Relaxed structures from a DFT study of a Ge dangling bond (backed by two Ge and one O) near the interface of Al2O3 on Ge(001)

They can include metastable forms and reference structures, such as a clean host or a free molecule. Learned potentials proposed many of the starting structures, and made any amorphous part.

A periodic cell (Al104Ge192H7O180, charge +1), relaxed in HSE06:
483
Lattice="11.3521 11.3521 0 -11.3521 11.3521 0 0.9681 0.4424 29.8057" pbc="T T T"
O -2.817 8.738 0.075
O 8.534 8.738 0.079
Ge -6.344 10.555 0.429
Ge 5.008 10.556 0.43
Ge -9.295 13.307 0.522
Ge 2.056 13.306 0.523
Ge -6.968 15.586 0.479
Ge 4.383 15.586 0.481
Ge -0.757 4.876 0.737
Ge -3.889 12.777 0.67
Ge 7.464 12.777 0.671
Ge -0.757 16.228 0.739
Ge 1.074 6.552 0.804
Ge -3.883 7.448 0.812
Ge 1.075 17.904 0.807
Ge -3.884 18.8 0.817
Ge -1.474 9.707 0.858
Ge -1.474 21.058 0.861
Ge 0.306 3.043 1.931
Ge -8.013 11.649 1.895
Ge 3.339 11.649 1.895
Ge -5.382 14.292 1.916
Ge 5.971 14.292 1.917
Ge 0.306 14.394 1.933
Ge 3.075 5.753 1.953
Ge -5.513 8.798 1.98
Ge 5.839 8.799 1.982
Ge 3.074 17.104 1.958
Ge -2.506 5.852 2.097
Ge 0.247 8.483 2.069
Ge -2.507 17.202 2.099
Ge 0.246 19.833 2.074
Ge -2.573 11.426 2.17
Ge 8.779 11.427 2.172
Ge -9.597 10.123 3.226
Ge 1.754 10.122 3.225
Ge -6.883 7.263 3.331
Ge 4.468 7.262 3.331
Ge -1.065 1.557 3.382
Ge -4.018 4.412 3.363
Ge -1.066 12.908 3.383
Ge -4.02 15.763 3.365
Ge 1.762 4.323 3.467
Ge -4.014 10.019 3.532
Ge 7.337 10.019 3.533
Ge -6.726 12.949 3.489
Ge 4.626 12.949 3.489
Ge 1.759 15.674 3.471
Ge -1.168 7.239 3.612
Ge -1.17 18.588 3.616
Ge -2.552 2.981 4.776
Ge -5.416 5.859 4.782
Ge 5.934 5.859 4.782
Ge -8.268 8.688 4.77
Ge 3.084 8.687 4.769
Ge -10.99 11.49 4.783
Ge 0.362 11.489 4.783
Ge -2.554 14.332 4.779
Ge 0.312 5.759 4.87
Ge -5.373 11.495 4.908
Ge 5.979 11.495 4.908
Ge -8.19 14.307 4.904
Ge 3.162 14.306 4.905
Ge 0.308 17.107 4.879
Ge -2.583 8.661 4.966
Ge -2.584 20.012 4.968
Ge -1.138 4.367 6.249
Ge 1.697 7.249 6.239
Ge -6.832 10.063 6.244
Ge 4.518 10.061 6.242
Ge 1.698 18.601 6.239
Ge -4.007 7.212 6.3
Ge -1.1 10.109 6.253
Ge -9.616 12.882 6.284
Ge -3.934 12.923 6.272
Ge 1.734 12.88 6.285
Ge 7.419 12.924 6.268
Ge -1.145 15.713 6.26
Ge -6.79 15.783 6.256
Ge 4.562 15.783 6.255
Ge -4.008 18.562 6.301
Ge -1.1 21.462 6.252
Ge 0.28 2.962 7.673
Ge -2.548 5.788 7.676
Ge 3.132 5.837 7.668
Ge -5.418 8.66 7.685
Ge 0.275 8.652 7.674
Ge 5.935 8.663 7.684
Ge -8.211 11.464 7.701
Ge -2.514 11.51 7.696
Ge 3.142 11.463 7.699
Ge 8.839 11.513 7.692
Ge -5.376 14.348 7.676
Ge 0.28 14.306 7.681
Ge 5.979 14.347 7.672
Ge -2.555 17.142 7.686
Ge 3.132 17.188 7.666
Ge 0.274 20.003 7.672
Ge -1.114 1.569 9.123
Ge -3.944 4.381 9.101
Ge 1.705 4.402 9.083
Ge -1.146 7.225 9.106
Ge 4.532 7.246 9.099
Ge -3.968 10.079 9.092
Ge 1.699 10.059 9.085
Ge 7.386 10.08 9.088
Ge -6.788 12.907 9.103
Ge -1.117 12.911 9.135
Ge 4.564 12.906 9.099
Ge -3.954 15.73 9.113
Ge 1.703 15.755 9.082
Ge -1.144 18.577 9.107
Ge 4.53 18.598 9.098
Ge 1.699 21.41 9.084
Ge 3.088 2.942 10.515
Ge 0.297 5.816 10.537
Ge 5.974 5.834 10.484
Ge -2.576 8.64 10.534
Ge 3.101 8.653 10.503
Ge 8.784 8.65 10.527
Ge -5.347 11.516 10.547
Ge 0.323 11.483 10.52
Ge 6.011 11.521 10.543
Ge 11.667 11.493 10.501
Ge -2.546 14.321 10.547
Ge 3.094 14.298 10.505
Ge 8.802 14.316 10.541
Ge 0.3 17.171 10.538
Ge 5.981 17.174 10.466
Ge 3.089 19.992 10.502
Ge 4.551 4.386 11.841
Ge 4.558 15.745 11.823
Ge -1.093 4.35 11.944
Ge -6.848 10.078 11.867
Ge -1.141 10.101 11.899
Ge 4.514 10.088 11.873
Ge 10.222 10.115 11.884
Ge -1.092 15.707 11.949
Ge 1.688 1.52 12
Ge -4.012 7.213 11.956
Ge 7.355 7.218 11.956
Ge 1.694 7.275 11.969
Ge -3.915 12.913 12.017
Ge 1.688 12.888 11.999
Ge 7.437 12.912 12.024
Ge 1.692 18.622 11.98
Ge -2.537 5.759 13.321
Ge 3.168 5.811 13.288
Ge -5.508 8.653 13.304
Ge 5.879 8.678 13.298
Ge -5.406 14.404 13.324
Ge 5.932 14.398 13.314
Ge -2.512 17.14 13.327
Ge 3.171 17.124 13.26
Ge 0.298 8.768 13.385
Ge -8.223 11.419 13.396
Ge -2.4 11.516 13.432
Ge 3.147 11.452 13.384
Ge 8.95 11.509 13.426
Ge 0.263 20.125 13.356
Ge 0.183 2.854 13.456
Ge 0.209 14.234 13.462
Ge -4.037 10.113 14.576
Ge 7.351 10.098 14.613
Ge 1.827 4.224 14.666
Ge -1.257 7.335 14.71
Ge -6.687 12.824 14.702
Ge 4.646 12.856 14.73
Ge 1.798 15.672 14.655
Ge -1.167 18.674 14.694
Ge 4.512 7.217 14.768
Ge -3.873 15.677 14.783
Ge 7.45 15.673 14.788
Ge 4.463 18.55 14.765
Ge 1.649 10.194 14.922
Ge 1.64 21.494 14.924
Ge -1.225 12.995 15.147
Ge 10.119 12.979 15.157
Ge 0.568 6.048 15.609
Ge 0.411 17.251 15.841
Ge -5.096 6.057 16.003
Ge 6.29 6.053 16.009
Ge 8.554 8.588 16.049
Ge 6.437 11.845 15.989
Ge -4.902 11.851 15.995
Ge 2.864 8.452 16.141
Ge -2.881 8.635 16.069
Ge 3.102 14.151 16.117
Ge -8.194 14.08 16.154
Ge 2.775 19.706 16.17
Ge -3.422 13.831 16.4
Ge 7.909 13.828 16.399
Ge 0.572 0.425 16.573
Ge 0.568 11.818 16.581
O -3.902 7.251 16.675
O 7.467 7.252 16.683
O 1.507 7.082 16.764
O 1.5 18.415 16.831
H -0.312 16.569 17.019
O 1.784 1.895 17.1
O 1.764 13.27 17.096
O -2.274 9.531 17.394
O 9.107 9.502 17.394
H -5.435 11.483 17.365
H 5.922 11.5 17.373
O -4.959 14.491 17.38
O 6.382 14.493 17.382
O -7.76 9.119 17.47
O 3.622 9.193 17.479
O 3.606 3.528 17.66
O 5.799 5.844 17.727
O 3.586 14.896 17.652
O 5.787 17.197 17.728
O 0.35 11.005 18.079
O -2.641 13.672 18.065
O 8.703 13.675 18.059
O 0.358 22.342 18.084
O -4.877 9.148 18.205
O 6.498 9.158 18.212
Al -6.084 15.574 18.411
Al 5.249 15.572 18.41
Al 1.835 3.14 18.572
Al 0.999 6.757 18.567
Al -4.76 7.348 18.563
Al 6.611 7.354 18.556
Al 1.84 14.506 18.586
Al 0.989 18.101 18.598
O 1.697 5.091 18.748
Al -6.571 9.174 18.698
Al 4.814 9.195 18.71
O 1.692 16.438 18.808
O 0.051 3.065 18.958
Al -2.998 9.366 19.009
Al 8.362 9.367 19.004
Al -4.297 13.747 18.989
Al 7.05 13.755 18.989
O 0.057 14.411 18.99
O 1.267 8.331 19.13
O -5.552 12.595 19.195
O 5.795 12.606 19.208
O 1.264 19.672 19.186
O -0.602 6.197 19.264
O -0.602 17.549 19.335
O -3.208 7.569 19.381
Al 0.348 9.781 19.373
O -3.203 18.924 19.396
Al 0.348 21.125 19.389
Al 9.862 13.567 19.539
O -6.294 7.676 19.582
O 5.063 7.681 19.57
Al -1.483 13.568 19.553
O -4.759 15.282 19.736
O 6.594 15.29 19.734
O 4.367 4.779 19.824
O -1.28 9.148 19.823
O 4.364 16.127 19.834
O -1.283 20.508 19.843
O -6.895 10.391 19.93
O 4.473 10.396 19.949
Al -0.171 4.576 20.003
Al -0.158 15.925 20.042
O -3.639 10.645 20.061
O 7.719 10.652 20.061
O 2.487 3.017 20.217
Al -5.322 11.28 20.223
Al 6.04 11.294 20.235
O 2.494 14.361 20.231
Al 2.705 4.929 20.3
Al -1.564 7.421 20.311
Al 2.708 16.275 20.338
Al -1.562 18.78 20.337
O -3.241 13.231 20.354
O 8.112 13.235 20.35
O -1.084 12.042 20.56
O 10.272 12.052 20.554
O -1.592 3.738 20.665
O 1.365 10.684 20.69
O -1.589 15.082 20.687
O 1.362 22.044 20.695
O 2.944 6.58 21.051
Al -8.252 10.472 21.094
Al 3.104 10.473 21.097
Al -5.734 15.774 21.143
Al 5.62 15.772 21.143
O 2.952 17.924 21.087
O 1.055 4.971 21.225
Al 4.522 7.493 21.26
O 1.061 16.313 21.28
Al 4.524 18.844 21.274
Al -2.805 11.659 21.361
Al 8.556 11.66 21.359
Al -2.949 14.463 21.616
Al 8.408 14.467 21.609
O 5.648 6.125 21.693
O -0.196 7.349 21.685
Al 0.275 11.784 21.653
Al 11.627 11.79 21.654
O 5.653 17.473 21.696
O -0.191 18.715 21.72
O -2.579 6.965 21.802
O -2.58 18.322 21.822
Al 2.728 2.393 21.869
Al 1.39 6.6 21.901
Al 2.727 13.737 21.878
Al 1.392 17.956 21.929
O -7.837 8.986 22.007
O 3.513 8.98 22.004
O -5.088 11.516 21.993
O 6.271 11.522 22.003
O -7.899 12.005 22.009
O 3.453 12 22.018
O -5.106 8.502 22.11
O 6.246 8.507 22.111
O -6.791 14.645 22.059
O 4.567 14.644 22.067
O 0.975 1.893 22.318
Al -4.279 6.97 22.281
Al 7.069 6.973 22.285
O 0.974 13.237 22.323
O -4.099 15.563 22.33
O 7.262 15.564 22.329
O -2.537 13.018 22.578
O 8.826 13.023 22.572
O -2.851 10.329 22.676
O 8.505 10.333 22.679
Al -1.315 7.089 23.04
Al -4.591 9.858 23.111
Al 6.765 9.861 23.112
Al -6.446 11.944 23.061
Al 4.909 11.945 23.067
Al -1.318 18.445 23.058
O -0.072 10.877 23.151
O 11.279 10.885 23.154
O 2.576 3.248 23.492
O 2.578 14.594 23.499
O 1.697 6.682 23.561
O 1.705 18.045 23.589
Al -7.497 9.059 23.764
Al 3.857 9.057 23.761
Al -7.055 14.8 23.81
Al 4.299 14.8 23.814
O -3.956 6.43 23.946
O -6.239 10.369 23.863
O 5.112 10.367 23.863
Al 0.9 2.685 24.048
Al -1.585 10.238 23.963
Al 9.768 10.241 23.969
O -3.966 17.782 23.952
Al 0.899 14.036 24.05
Al -4.246 15.929 24.094
Al 7.11 15.93 24.091
O -0.972 5.773 24.217
O -1.337 8.443 24.159
O -0.974 17.129 24.232
O -1.347 19.8 24.175
O -6.527 13.17 24.311
Al -2.484 13.179 24.293
O 4.827 13.17 24.317
Al 8.87 13.181 24.288
O -1.052 2.886 24.42
O 4.424 7.582 24.385
O -1.054 14.238 24.421
O 4.431 18.938 24.384
O -3.982 14.107 24.55
O 7.373 14.107 24.549
O -6.053 16.114 24.523
O 5.303 16.116 24.524
O -8.762 10.014 24.639
O 2.591 10.012 24.637
Al 1.049 10.904 24.56
Al 1.049 22.258 24.562
Al 0.77 5.915 24.714
Al 0.77 17.268 24.728
O -4.219 9.104 24.831
O 7.132 9.106 24.834
O 1.321 1.228 25.048
O -2.32 11.551 24.982
O 9.031 11.556 24.984
O 1.318 12.577 25.049
O 0.871 4.233 25.176
O 0.871 15.583 25.18
Al -1.418 4.388 25.381
Al 4.895 6.33 25.438
Al -3.717 7.454 25.368
Al 7.634 7.456 25.372
Al -1.42 15.739 25.386
Al 4.895 17.683 25.438
O -0.139 10.055 25.574
O -0.138 21.411 25.577
O -3.196 4.699 25.658
O -3.199 16.049 25.661
Al -0.636 8.246 25.925
Al -0.639 19.6 25.934
O 0.67 6.979 26.124
Al -6.177 12.807 26.054
Al 5.175 12.809 26.058
O 0.665 18.33 26.139
O -4.772 11.716 26.167
O 6.579 11.719 26.17
Al -4.936 9.963 26.262
Al 6.416 9.965 26.265
Al -4.046 14.573 26.305
Al 7.306 14.575 26.304
O -2.309 7.627 26.393
Al -8.111 10.144 26.364
Al 3.242 10.143 26.362
O -2.313 18.979 26.403
O -5.017 6.873 26.467
O 6.333 6.874 26.469
O -7.636 11.93 26.464
O 3.716 11.929 26.465
O 2.752 3.095 26.672
O 3.76 5.871 26.719
Al -2.954 11.656 26.711
Al 8.396 11.661 26.714
O 2.753 14.445 26.674
O 3.761 17.223 26.72
Al -9.237 12.79 26.755
Al 2.114 12.788 26.754
O -5.679 14.306 26.814
O 5.673 14.31 26.815
O -6.478 9.599 26.948
O 4.874 9.599 26.949
O -2.826 13.479 26.862
O 8.523 13.483 26.869
Al 0.901 3.833 26.951
O -0.908 4.049 27.038
O 2.754 8.506 26.963
Al 0.902 15.184 26.955
O -0.908 15.399 27.042
O 2.754 19.858 26.966
O -9.668 10.969 27.218
O 1.684 10.967 27.216
Al 2.139 6.835 27.263
O -3.441 9.948 27.312
O 7.91 9.952 27.316
Al 2.139 18.187 27.268
Al -0.095 10.56 27.426
Al -0.096 21.916 27.428
O 0.572 2.161 27.476
O 0.573 13.511 27.477
Al 3.434 4.355 27.623
O -0.65 8.895 27.64
O -1.377 11.727 27.573
O 9.975 11.732 27.574
Al 3.437 15.705 27.623
O -0.654 20.253 27.644
Al -1.22 13.614 27.748
Al 10.131 13.618 27.749
O 1.757 5.091 27.862
Al -2.377 8.652 27.924
Al 8.972 8.655 27.93
O 1.759 16.441 27.865
Al -4.967 6.823 28.275
Al 6.384 6.823 28.277
Al 3.876 8.614 28.428
Al 3.877 19.967 28.429
O -3.356 7.459 28.895
H -5.809 10.508 28.88
H 5.543 10.507 28.881
O -5.126 16.548 28.885
O 6.225 16.549 28.886
O -3.36 18.814 28.899
O 2.543 7.322 28.969
Al -9.226 11.036 28.984
Al 2.126 11.035 28.982
O -8.775 12.713 29.003
O 2.577 12.712 29.004
O 2.546 18.673 28.973
O -6.107 7.796 29.063
O 5.242 7.793 29.064
H -0.375 5.026 29.175
H -0.375 16.378 29.176
O 0.413 10.773 29.291
O 0.413 22.126 29.294
O 3.945 3.768 29.371
O -8.059 9.924 29.445
O 3.292 9.923 29.444
O -1.783 13.943 29.4
O 9.571 13.945 29.402
O 3.946 15.119 29.373
O -4.066 12.1 29.694
O 7.287 12.101 29.695

A periodic cell (Al104Ge192H7O180, net moment 1 μB), relaxed in HSE06:
483
Lattice="11.3521 11.3521 0 -11.3521 11.3521 0 0.9681 0.4424 29.8057" pbc="T T T"
O -2.818 8.74 0.075
O 8.534 8.74 0.077
Ge -6.343 10.557 0.433
Ge 5.01 10.556 0.434
Ge -9.294 13.308 0.523
Ge 2.058 13.307 0.524
Ge -6.967 15.587 0.479
Ge 4.385 15.587 0.48
Ge -0.755 4.878 0.741
Ge -3.888 12.778 0.673
Ge 7.465 12.778 0.673
Ge -0.755 16.23 0.743
Ge 1.076 6.554 0.806
Ge -3.882 7.45 0.815
Ge 1.076 17.906 0.808
Ge -3.883 18.802 0.817
Ge -1.474 9.708 0.859
Ge -1.474 21.06 0.86
Ge 0.308 3.044 1.934
Ge -8.012 11.651 1.897
Ge 3.34 11.651 1.897
Ge -5.38 14.294 1.917
Ge 5.972 14.293 1.917
Ge 0.308 14.395 1.935
Ge 3.076 5.754 1.955
Ge -5.51 8.8 1.984
Ge 5.841 8.8 1.985
Ge 3.077 17.105 1.957
Ge -2.506 5.854 2.099
Ge 0.247 8.484 2.071
Ge -2.506 17.205 2.101
Ge 0.248 19.836 2.073
Ge -2.571 11.427 2.172
Ge 8.781 11.428 2.173
Ge -9.596 10.125 3.228
Ge 1.755 10.124 3.228
Ge -6.881 7.263 3.334
Ge 4.47 7.263 3.334
Ge -1.064 1.558 3.385
Ge -4.017 4.413 3.366
Ge -1.064 12.909 3.386
Ge -4.018 15.765 3.367
Ge 1.764 4.324 3.47
Ge -4.011 10.02 3.536
Ge 7.34 10.02 3.536
Ge -6.724 12.952 3.491
Ge 4.628 12.951 3.491
Ge 1.764 15.675 3.471
Ge -1.167 7.241 3.615
Ge -1.167 18.592 3.617
Ge -2.551 2.983 4.779
Ge -5.415 5.86 4.785
Ge 5.936 5.86 4.785
Ge -8.266 8.689 4.772
Ge 3.085 8.688 4.772
Ge -10.989 11.491 4.786
Ge 0.363 11.49 4.787
Ge -2.551 14.334 4.78
Ge 0.313 5.76 4.874
Ge -5.371 11.496 4.91
Ge 5.981 11.496 4.911
Ge -8.188 14.309 4.907
Ge 3.164 14.308 4.909
Ge 0.313 17.111 4.876
Ge -2.581 8.662 4.971
Ge -2.582 20.014 4.972
Ge 1.699 7.25 6.244
Ge -6.83 10.064 6.245
Ge 4.521 10.063 6.245
Ge 1.7 18.603 6.243
Ge -1.137 4.368 6.253
Ge -4.005 7.212 6.304
Ge -1.098 10.11 6.258
Ge -9.615 12.883 6.288
Ge -3.932 12.924 6.274
Ge 1.737 12.881 6.288
Ge 7.421 12.925 6.272
Ge -1.138 15.718 6.256
Ge -6.789 15.785 6.26
Ge 4.564 15.784 6.259
Ge -4.007 18.564 6.305
Ge -1.098 21.464 6.257
Ge 0.282 2.965 7.678
Ge -2.545 5.791 7.681
Ge 3.133 5.838 7.674
Ge -5.416 8.663 7.688
Ge 0.276 8.652 7.68
Ge 5.934 8.663 7.689
Ge -8.208 11.465 7.703
Ge -2.512 11.513 7.699
Ge 3.143 11.462 7.704
Ge 8.84 11.515 7.698
Ge -5.372 14.349 7.678
Ge 0.282 14.313 7.679
Ge 5.981 14.349 7.678
Ge -2.547 17.143 7.682
Ge 3.135 17.19 7.672
Ge 0.277 20.006 7.678
Ge -1.112 1.572 9.128
Ge -3.942 4.382 9.106
Ge 1.705 4.404 9.09
Ge -6.818 7.248 9.104
Ge -1.143 7.225 9.114
Ge 4.531 7.248 9.106
Ge -3.965 10.079 9.095
Ge 1.702 10.058 9.091
Ge 7.386 10.081 9.092
Ge -6.787 12.908 9.105
Ge -1.112 12.919 9.131
Ge 4.566 12.906 9.103
Ge -3.945 15.734 9.108
Ge 1.706 15.756 9.087
Ge -1.143 18.578 9.11
Ge 1.702 21.413 9.088
Ge 3.095 2.946 10.518
Ge 0.3 5.819 10.548
Ge 5.983 5.83 10.475
Ge -2.57 8.648 10.539
Ge 3.092 8.644 10.515
Ge 8.783 8.65 10.533
Ge -5.344 11.518 10.549
Ge 0.321 11.491 10.513
Ge 6.008 11.519 10.548
Ge 11.673 11.499 10.507
Ge -2.545 14.321 10.547
Ge 3.095 14.296 10.513
Ge 8.807 14.322 10.549
Ge 0.3 17.172 10.541
Ge 5.988 17.181 10.473
Ge 3.093 19.997 10.508
Ge 4.559 4.396 11.834
Ge 4.563 15.747 11.824
Ge -6.843 10.082 11.874
Ge -1.127 10.107 11.895
Ge 4.51 10.084 11.876
Ge 10.225 10.118 11.883
Ge 1.691 1.53 12.007
Ge -1.093 4.352 11.957
Ge -4.001 7.216 11.966
Ge 7.35 7.218 11.959
Ge 1.691 7.27 11.993
Ge -3.914 12.913 12.022
Ge 1.69 12.882 12.003
Ge 7.437 12.913 12.023
Ge -1.092 15.706 11.951
Ge 1.693 18.624 11.982
Ge -2.516 5.781 13.338
Ge 3.17 5.781 13.282
Ge -5.494 8.665 13.31
Ge 5.865 8.668 13.307
Ge -5.412 14.401 13.319
Ge 5.937 14.402 13.317
Ge -2.517 17.137 13.328
Ge 3.174 17.126 13.261
Ge 0.27 8.765 13.386
Ge -8.212 11.432 13.399
Ge 3.14 11.437 13.397
Ge -2.402 11.51 13.427
Ge 8.95 11.51 13.427
Ge 0.265 20.13 13.359
Ge 0.205 2.874 13.469
Ge 0.207 14.228 13.464
Ge -4.011 10.097 14.599
Ge 7.345 10.098 14.604
Ge 1.789 4.309 14.672
Ge -1.176 7.301 14.727
Ge -6.7 12.848 14.722
Ge 4.646 12.854 14.723
Ge 1.798 15.67 14.652
Ge -1.171 18.674 14.691
Ge 4.482 7.211 14.764
Ge -3.884 15.678 14.784
Ge 7.463 15.677 14.784
Ge 4.472 18.553 14.76
Ge 1.652 10.158 14.925
Ge 1.644 21.504 14.921
Ge -1.226 12.985 15.146
Ge 10.125 12.984 15.149
Ge 0.412 17.252 15.834
Ge 0.388 5.86 15.918
Ge -5.09 6.055 16
Ge 6.271 6.058 15.999
Ge -2.818 8.589 16.042
Ge 8.544 8.587 16.043
Ge -4.909 11.845 15.984
Ge 6.439 11.849 15.982
Ge -8.244 14.135 16.112
Ge 3.102 14.146 16.114
Ge 2.8 8.375 16.163
Ge 2.779 19.709 16.162
Ge -3.43 13.825 16.392
Ge 7.92 13.826 16.391
Ge 0.575 0.437 16.572
Ge 0.575 11.795 16.571
O -3.912 7.258 16.677
O 7.456 7.252 16.679
O 1.531 7.076 16.811
O 1.5 18.417 16.825
H -0.309 16.57 17.013
O 1.774 1.898 17.092
O 1.766 13.263 17.093
O -2.266 9.506 17.386
O 9.099 9.496 17.391
H -5.431 11.48 17.36
H 5.919 11.491 17.361
O -4.968 14.488 17.38
O 6.383 14.49 17.381
O -7.762 9.115 17.47
O 3.607 9.146 17.467
O 3.586 3.537 17.647
O 5.791 5.841 17.723
O 3.584 14.893 17.651
O 5.785 17.193 17.724
O 0.354 10.997 18.079
O -2.646 13.674 18.06
O 8.704 13.67 18.057
O 0.357 22.341 18.08
O -4.877 9.157 18.215
O 6.488 9.155 18.215
Al -6.1 15.57 18.401
Al 5.251 15.57 18.404
Al 6.604 7.349 18.549
Al -4.754 7.352 18.548
Al 1.84 3.14 18.569
Al 0.993 6.76 18.574
Al 1.84 14.498 18.578
Al 0.987 18.101 18.589
Al -6.571 9.172 18.695
Al 4.794 9.181 18.695
O 1.682 5.084 18.791
O 1.688 16.436 18.806
O 0.058 3.052 18.969
Al -3.001 9.364 18.995
Al 8.354 9.362 18.998
Al -4.303 13.75 18.983
Al 7.049 13.751 18.983
O 0.057 14.409 18.984
O 1.263 8.324 19.179
O -5.559 12.602 19.209
O 5.793 12.603 19.21
O 1.258 19.669 19.186
O -0.603 6.202 19.302
O -0.603 17.549 19.33
O -3.212 7.57 19.386
Al 0.344 9.777 19.377
O -3.209 18.919 19.393
Al 0.343 21.125 19.38
Al -1.487 13.569 19.542
Al 9.867 13.569 19.534
O -6.294 7.672 19.576
O 5.06 7.675 19.571
O -4.759 15.285 19.734
O 6.595 15.286 19.734
O 4.361 4.773 19.824
O -1.287 9.154 19.83
O 4.363 16.123 19.83
O -1.288 20.505 19.838
O -6.897 10.388 19.931
O 4.463 10.389 19.936
Al -0.155 4.576 20.005
Al -0.156 15.923 20.033
O -3.637 10.647 20.056
O 7.717 10.648 20.058
O 2.489 3.007 20.221
Al -5.322 11.276 20.219
Al 6.034 11.281 20.224
O 2.491 14.359 20.228
Al 2.702 4.92 20.319
Al -1.566 7.425 20.317
O -3.242 13.232 20.348
O 8.113 13.232 20.346
Al 2.706 16.272 20.331
Al -1.565 18.778 20.33
O -1.085 12.047 20.557
O 10.27 12.047 20.553
O -1.587 3.736 20.663
O 1.362 10.69 20.692
O -1.589 15.084 20.68
O 1.36 22.04 20.693
O 2.948 6.569 21.071
Al -8.255 10.469 21.091
Al 3.1 10.469 21.09
Al -5.737 15.773 21.136
Al 5.618 15.77 21.138
O 2.951 17.92 21.083
O 1.054 4.96 21.257
Al 4.52 7.488 21.258
Al 8.556 11.661 21.35
O 1.059 16.31 21.276
Al 4.523 18.839 21.264
Al -2.801 11.659 21.351
Al -2.951 14.465 21.606
Al 8.408 14.469 21.599
O 5.648 6.121 21.694
O -0.195 7.359 21.704
Al 0.273 11.786 21.651
Al 11.625 11.787 21.65
O 5.65 17.47 21.697
O -0.192 18.714 21.717
O -2.581 6.968 21.81
O -2.581 18.321 21.819
Al 2.726 2.386 21.869
Al 1.387 6.6 21.91
Al 2.727 13.736 21.874
Al 1.39 17.954 21.922
O -7.839 8.982 22.005
O 3.514 8.981 22.003
O -5.093 11.506 21.993
O 6.263 11.51 21.997
O -7.903 11.999 22.012
O 3.45 11.998 22.015
O -5.11 8.5 22.112
O 6.244 8.503 22.113
O -6.79 14.644 22.06
O 4.566 14.642 22.063
O 0.973 1.887 22.321
Al -4.281 6.968 22.279
Al 7.068 6.97 22.282
O 0.973 13.238 22.324
O -4.095 15.563 22.33
O 7.263 15.562 22.329
O -2.539 13.019 22.571
O 8.821 13.023 22.567
O -2.852 10.331 22.674
O 8.502 10.335 22.675
Al -1.318 7.092 23.046
Al -4.593 9.86 23.104
Al 6.762 9.862 23.105
Al -6.449 11.939 23.06
Al 4.905 11.94 23.062
Al -1.318 18.445 23.054
O -0.075 10.88 23.151
O 11.277 10.881 23.152
O 2.577 3.241 23.494
O 2.579 14.592 23.497
O 1.699 6.689 23.571
O 1.703 18.043 23.583
Al -7.497 9.056 23.761
Al 3.856 9.056 23.759
Al -7.054 14.798 23.807
Al 4.3 14.798 23.81
O -3.961 6.429 23.947
O -6.242 10.366 23.866
O 5.111 10.366 23.866
Al 0.899 2.683 24.045
Al -1.589 10.239 23.96
Al 9.764 10.241 23.963
Al 0.9 14.035 24.047
O -3.967 17.781 23.95
Al -4.246 15.928 24.091
Al 7.109 15.928 24.089
O -0.975 5.776 24.224
O -1.345 8.446 24.166
O -0.975 17.129 24.231
O -1.348 19.8 24.172
O -6.526 13.167 24.309
Al -2.485 13.178 24.284
O 4.827 13.167 24.312
Al 8.869 13.18 24.281
O -1.054 2.885 24.42
O 4.425 7.584 24.389
O -1.055 14.237 24.42
O 4.427 18.937 24.389
O 7.372 14.105 24.55
O -6.052 16.112 24.523
O 5.303 16.113 24.523
O -8.763 10.012 24.637
O 2.589 10.012 24.636
Al 1.048 10.904 24.558
O -3.981 14.105 24.55
Al 1.048 22.257 24.559
Al 0.769 5.916 24.717
Al 0.769 17.268 24.724
O -4.22 9.105 24.83
O 7.133 9.106 24.831
O 1.318 1.226 25.048
O -2.321 11.554 24.981
O 9.031 11.557 24.982
O 1.317 12.577 25.049
O 0.87 4.232 25.175
O 0.87 15.583 25.177
Al -1.42 4.387 25.381
Al 4.895 6.328 25.437
Al -3.718 7.455 25.366
Al 7.634 7.456 25.369
Al -1.421 15.738 25.383
Al 4.896 17.68 25.437
O -0.136 10.055 25.576
O -0.136 21.409 25.577
O -3.197 4.696 25.657
O -3.199 16.048 25.659
Al -0.638 8.247 25.927
Al -0.64 19.6 25.931
O 0.667 6.978 26.129
Al -6.177 12.807 26.051
Al 5.175 12.808 26.053
O 0.665 18.33 26.136
O -4.772 11.717 26.166
O 6.58 11.718 26.168
Al -4.938 9.963 26.259
Al 6.415 9.964 26.261
Al -4.047 14.572 26.304
Al 7.305 14.573 26.303
O -2.312 7.627 26.397
Al -8.111 10.143 26.361
Al 3.242 10.143 26.36
O -2.314 18.979 26.401
O -5.017 6.872 26.467
O 6.334 6.873 26.468
O -7.636 11.929 26.462
O 3.716 11.929 26.462
O 2.752 3.093 26.672
O 3.761 5.87 26.72
Al -2.955 11.658 26.71
Al 8.396 11.66 26.711
O 2.752 14.444 26.673
O 3.762 17.222 26.72
Al -9.238 12.788 26.752
Al 2.113 12.787 26.752
O -5.68 14.306 26.812
O 5.671 14.308 26.812
O -6.479 9.6 26.947
O 4.874 9.6 26.948
O -2.83 13.479 26.869
O 8.52 13.481 26.874
Al 0.901 3.832 26.95
O -0.909 4.047 27.038
O 2.754 8.505 26.963
Al 0.901 15.183 26.953
O -0.909 15.398 27.04
O 2.754 19.858 26.964
O -9.667 10.968 27.217
O 1.686 10.967 27.216
Al 2.139 6.834 27.263
O -3.442 9.95 27.311
O 7.91 9.952 27.313
Al 2.139 18.186 27.266
Al -0.095 10.56 27.425
Al -0.095 21.915 27.426
O 0.572 2.16 27.476
O 0.572 13.51 27.476
Al 3.434 4.353 27.623
O -0.652 8.896 27.641
O -1.376 11.728 27.57
O 9.976 11.73 27.571
Al 3.435 15.705 27.623
O -0.654 20.251 27.643
Al -1.221 13.614 27.748
Al 10.131 13.616 27.749
O 1.756 5.09 27.86
Al -2.379 8.654 27.926
Al 8.972 8.655 27.928
O 1.757 16.441 27.862
Al -4.967 6.823 28.275
Al 6.385 6.823 28.275
Al 3.876 8.614 28.426
Al 3.876 19.967 28.427
O -3.358 7.461 28.896
H -5.807 10.507 28.884
H 5.545 10.506 28.885
O -5.124 16.548 28.885
O 6.227 16.549 28.885
O -3.359 18.815 28.898
O 2.544 7.321 28.969
Al -9.226 11.037 28.983
Al 2.126 11.036 28.982
O -8.775 12.713 29.004
O 2.577 12.712 29.005
O 2.545 18.673 28.971
O -6.108 7.795 29.06
O 5.242 7.794 29.061
H -0.372 5.029 29.177
H -0.371 16.38 29.179
O 0.413 10.773 29.29
O 0.413 22.126 29.291
O 3.946 3.769 29.37
O -8.06 9.924 29.442
O 3.292 9.923 29.442
O -1.78 13.942 29.401
O 9.574 13.943 29.403
O 3.946 15.12 29.371
O -4.064 12.101 29.696
O 7.289 12.101 29.696
